Relaxed structures from a DFT study of the aqueous oxidation of the Si-H bond of SiH(GeH3)F-H (a cluster model of SiGe) by HO2⁻; 3 further explicit waters, multistep oxidation

They can include metastable forms and fragments. Learned potentials proposed many of the starting structures.

The reactants' complex (1 F, 1 Ge, 12 H, 5 O and 1 Si atoms, charge -1, singlet), relaxed in B3LYP-D4 in a continuum of water:
20
pbc="F F F"
F -2.088 0.013 -1.058
Si -1.238 -0.509 -2.37
Ge 0.425 -2.081 -1.69
H -2.248 -1.119 -3.268
O 0.1 0.917 1.236
O -1.135 1.688 1.086
O 1.188 1.92 3.408
O -0.69 -1.504 1.873
O 1.596 1.642 -0.793
H -0.676 0.708 -2.998
H -0.232 -3.278 -0.981
H 1.466 -1.438 -0.759
H 1.134 -2.584 -2.964
H -1.587 1.215 0.364
H 0.772 1.554 2.564
H 1.655 2.72 3.126
H -0.962 -1.456 2.801
H -0.384 -0.569 1.645
H 1.885 0.815 -1.206
H 1.021 1.346 -0.016

The products' complex (1 F, 1 Ge, 12 H, 5 O and 1 Si atoms, charge -1, singlet), relaxed in B3LYP-D4 in a continuum of water:
20
pbc="F F F"
F 2.558 0.639 1.172
Si 1.308 -0.437 1.263
Ge 2.027 -2.348 0.005
H -0.687 -0.453 -0.691
O -0.026 0.206 0.682
O -1.414 1.828 -2.505
O -2.271 0.49 2.106
O -1.119 -0.798 -1.527
O -0.158 2.735 -0.153
H 1.242 -0.737 2.722
H 3.399 -2.895 0.463
H 1.011 -3.506 0.133
H 2.143 -2.014 -1.5
H -1.432 0.366 1.581
H -1.006 2.263 -1.723
H -0.754 3.195 0.457
H -0.419 -1.292 -1.979
H -2.959 0.076 1.565
H -0.091 1.804 0.206
H -1.352 0.874 -2.277

An intermediate (1 F, 1 Ge, 12 H, 5 O and 1 Si atoms, charge -1, singlet), relaxed in B3LYP-D4 in a continuum of water:
20
pbc="F F F"
F -1.536 -1.348 -2.986
Si -0.858 -1.329 -1.351
Ge 1.288 -0.814 -2.332
H -1.809 -0.255 -0.943
O 0.013 -1.27 0.272
O -0.898 -1.536 1.381
O 1.791 0.493 1.224
O -1.996 0.909 1.883
O 0.159 2.586 1.758
H -1.306 -2.731 -1.114
H 2.527 -0.827 -1.401
H 1.272 0.592 -2.988
H 1.62 -1.794 -3.489
H 1.149 -0.166 0.838
H 2.454 0.623 0.529
H 0.832 1.879 1.573
H -2.549 1.118 1.114
H -1.297 -0.642 1.559
H 0.4 2.945 2.625
H -1.256 1.568 1.849
